Relaxed structures: Fm-3m ErAs(100) on F-43m CdTe(100)

5 cells of ErAs(100) on 4 of CdTe(100), with [031] along [01-1]; the film is strained by +1.7% and +1.7% in the plane and −0.3% along its normal. The learned potential PET-MAD placed the film on the substrate, for up to three pairs of terminations. DFT then relaxed up to 6 Å on each side of the interface, with the rest of the substrate held and the rest of the film rigid, and the same atoms of each slab alone.

The interface (25 As, 28 Cd, 25 Er and 28 Te atoms), relaxed in r2SCAN+rVV10:
106
Lattice="0 9.2304 0 -9.2304 0 0 0 0 48" pbc="T T F"
Cd -6.926 2.304 6.724
Cd -2.311 6.919 6.724
Te -4.296 2.308 6.756
Te -0.323 2.311 6.76
Te -8.912 6.923 6.756
Te -4.938 6.926 6.76
Cd -4.615 0.003 8.44
Cd 0 0.001 8.436
Cd -4.615 4.616 8.436
Cd 0 4.618 8.44
Te -6.925 0.015 10.087
Te -6.922 4.602 10.086
Te -2.309 4.63 10.087
Te -2.307 9.217 10.086
Cd -6.923 2.308 11.712
Cd -2.308 2.308 11.712
Cd -6.923 6.923 11.712
Cd -2.308 6.923 11.712
Te -4.615 2.308 13.343
Te 0 2.308 13.343
Te -4.615 6.923 13.343
Te 0 6.923 13.343
Cd -4.615 0 14.975
Cd 0 0 14.975
Cd -4.615 4.615 14.975
Cd 0 4.615 14.975
Te -6.923 0 16.607
Te -2.308 0 16.607
Te -6.923 4.615 16.607
Te -2.308 4.615 16.607
Cd -6.923 2.308 18.238
Cd -2.308 2.308 18.238
Cd -6.923 6.923 18.238
Cd -2.308 6.923 18.238
Te -4.615 2.308 19.87
Te 0 2.308 19.87
Te -4.615 6.923 19.87
Te 0 6.923 19.87
Cd -4.615 0 21.502
Cd 0 0 21.502
Cd -4.615 4.615 21.502
Cd 0 4.615 21.502
Te -2.292 4.493 23.106
Te -6.936 4.693 23.128
Te -2.316 9.181 23.093
Te -6.917 0.057 23.217
Cd -2.553 6.814 24.646
Cd -1.962 2.197 24.785
Cd -6.64 2.434 24.822
Cd -7.228 6.973 24.867
Te -4.875 6.179 26.308
Te -0.437 7.552 26.403
Te -4.213 2.158 26.46
Te -8.925 2.541 26.489
Cd -4.183 8.72 27.084
Cd -0.839 4.962 27.213
As -2.177 4.556 29.531
Er -3.154 1.79 29.641
Er -5.009 5.461 29.568
As -7.711 6.347 29.609
As -0.372 0.815 29.705
As -5.923 2.669 29.669
Er -8.599 3.503 29.729
Er -1.18 7.349 29.666
As -4.027 8.261 29.682
Er -6.87 9.16 29.809
Er -0.363 0.849 32.521
As -3.112 1.797 32.486
Er -5.861 2.711 32.502
As -8.656 3.613 32.524
Er -2.173 4.555 32.479
As -4.929 5.473 32.455
Er -7.717 6.362 32.488
As -1.263 7.298 32.499
Er -4.016 8.232 32.521
As -6.794 9.143 32.535
As -0.335 0.85 35.35
Er -3.104 1.774 35.35
As -5.873 2.697 35.35
Er -8.643 3.62 35.35
As -2.181 4.543 35.35
Er -4.95 5.466 35.35
As -7.719 6.389 35.35
Er -1.258 7.312 35.35
As -4.027 8.235 35.35
Er -6.796 9.158 35.35
As -3.106 1.775 38.229
As -8.644 3.621 38.229
As -4.952 5.467 38.229
As -1.26 7.313 38.229
As -6.798 9.159 38.229
Er -0.335 0.852 38.262
Er -5.873 2.698 38.262
Er -2.181 4.544 38.262
Er -7.719 6.39 38.262
Er -4.027 8.236 38.262
Er -3.106 1.777 41.049
Er -8.645 3.623 41.049
Er -4.952 5.469 41.049
Er -1.26 7.315 41.049
Er -6.798 9.161 41.049
As -0.335 0.854 41.192
As -5.873 2.7 41.192
As -2.181 4.546 41.192
As -7.719 6.392 41.192
As -4.027 8.238 41.192

The strained slab of Fm-3m ErAs(100) alone (25 As and 25 Er atoms), relaxed in r2SCAN+rVV10:
50
Lattice="0 9.2304 0 -9.2304 0 0 0 0 25.6" pbc="T T F"
As -0.334 0.846 7.041
As -5.872 2.692 7.041
As -2.18 4.538 7.041
As -7.718 6.385 7.041
As -4.026 8.231 7.041
Er -3.103 1.77 7.202
Er -8.641 3.616 7.202
Er -4.949 5.462 7.202
Er -1.257 7.308 7.202
Er -6.795 9.154 7.202
Er -0.334 0.846 9.934
Er -5.872 2.692 9.934
Er -2.18 4.538 9.934
Er -7.718 6.385 9.934
Er -4.026 8.231 9.934
As -3.103 1.769 9.965
As -8.641 3.615 9.965
As -4.949 5.462 9.965
As -1.257 7.308 9.965
As -6.795 9.154 9.965
As -0.334 0.846 12.8
Er -3.103 1.769 12.8
As -5.872 2.692 12.8
Er -8.641 3.615 12.8
As -2.18 4.538 12.8
Er -4.949 5.462 12.8
As -7.718 6.385 12.8
Er -1.257 7.308 12.8
As -4.026 8.231 12.8
Er -6.795 9.154 12.8
Er -0.334 0.848 15.711
As -3.104 1.771 15.678
Er -5.872 2.694 15.711
As -8.643 3.617 15.678
Er -2.18 4.54 15.711
As -4.95 5.463 15.678
Er -7.718 6.386 15.711
As -1.258 7.309 15.678
Er -4.026 8.232 15.711
As -6.796 9.155 15.678
Er -3.105 1.773 18.499
Er -8.643 3.619 18.499
Er -4.951 5.465 18.499
Er -1.259 7.311 18.499
Er -6.797 9.157 18.499
As -0.333 0.849 18.642
As -5.871 2.696 18.642
As -2.179 4.542 18.642
As -7.718 6.388 18.642
As -4.025 8.234 18.642

The interface (25 As, 28 Cd, 25 Er and 28 Te atoms), relaxed in r2SCAN+rVV10:
106
Lattice="0 9.2304 0 -9.2304 0 0 0 0 51.2" pbc="T T F"
Te -0.024 2.299 6.723
Te -4.64 6.915 6.723
Cd -9.229 0.595 8.793
Cd -9.217 4.02 8.784
Cd -4.614 5.21 8.793
Cd -4.602 8.635 8.784
Te -6.919 0.006 10.307
Te -2.306 0.007 10.319
Te -6.921 4.622 10.319
Te -2.304 4.622 10.307
Cd -6.899 2.311 11.963
Cd -2.329 2.32 11.965
Cd -6.945 6.935 11.965
Cd -2.283 6.926 11.963
Te -4.615 2.308 13.585
Te 0 2.308 13.585
Te -4.615 6.923 13.585
Te 0 6.923 13.585
Cd -4.615 0 15.217
Cd 0 0 15.217
Cd -4.615 4.615 15.217
Cd 0 4.615 15.217
Te -6.923 0 16.848
Te -2.308 0 16.848
Te -6.923 4.615 16.848
Te -2.308 4.615 16.848
Cd -6.923 2.308 18.48
Cd -2.308 2.308 18.48
Cd -6.923 6.923 18.48
Cd -2.308 6.923 18.48
Te -4.615 2.308 20.112
Te 0 2.308 20.112
Te -4.615 6.923 20.112
Te 0 6.923 20.112
Cd -4.615 0 21.744
Cd 0 0 21.744
Cd -4.615 4.615 21.744
Cd 0 4.615 21.744
Te -6.923 0 23.375
Te -2.308 0 23.375
Te -6.923 4.615 23.375
Te -2.308 4.615 23.375
Cd -6.991 2.329 25.023
Cd -2.162 2.28 25.047
Cd -6.957 6.91 24.975
Cd -2.193 6.944 25
Te -4.618 7.171 26.604
Te -9.167 1.902 26.743
Te -4.601 2.405 26.714
Te -9.174 7.123 26.657
Cd -0.178 4.507 27.427
Cd -4 4.856 27.975
Cd -5.656 0.164 28.128
Te -1.828 4.904 29.708
Cd -0.506 7.355 30.046
Te -7.493 8.963 30.128
As -7.641 4.406 32.657
As -3.983 6.261 32.729
As -0.347 8.047 32.739
As -5.712 0.778 32.839
Er -8.527 1.633 32.77
As -2.105 2.485 32.756
Er -1.232 5.233 32.834
Er -6.688 7.193 32.768
Er -4.864 3.486 32.909
Er -3.072 9.024 32.938
Er -5.82 0.699 35.64
As -8.572 1.611 35.598
Er -2.101 2.539 35.622
Er -7.657 4.399 35.591
As -1.194 5.307 35.633
Er -3.969 6.239 35.619
As -6.747 7.168 35.605
Er -0.264 8.071 35.631
As -4.885 3.486 35.658
As -3.027 8.997 35.675
As -5.809 0.698 38.475
Er -8.578 1.621 38.475
As -2.117 2.544 38.475
Er -4.886 3.467 38.475
As -7.655 4.39 38.475
Er -1.194 5.313 38.475
As -3.963 6.236 38.475
Er -6.732 7.159 38.475
As -0.271 8.082 38.475
Er -3.04 9.005 38.475
Er -5.809 0.699 41.387
As -8.58 1.622 41.354
Er -2.117 2.546 41.387
As -4.887 3.469 41.354
Er -7.655 4.392 41.387
As -1.195 5.314 41.354
Er -3.963 6.238 41.387
As -6.734 7.161 41.354
Er -0.271 8.084 41.387
As -3.041 9.007 41.354
Er -8.58 1.624 44.174
Er -4.888 3.47 44.174
Er -1.196 5.317 44.174
Er -6.734 7.163 44.174
Er -3.042 9.009 44.174
As -5.808 0.701 44.317
As -2.116 2.547 44.317
As -7.654 4.393 44.317
As -3.962 6.239 44.317
As -0.27 8.085 44.317
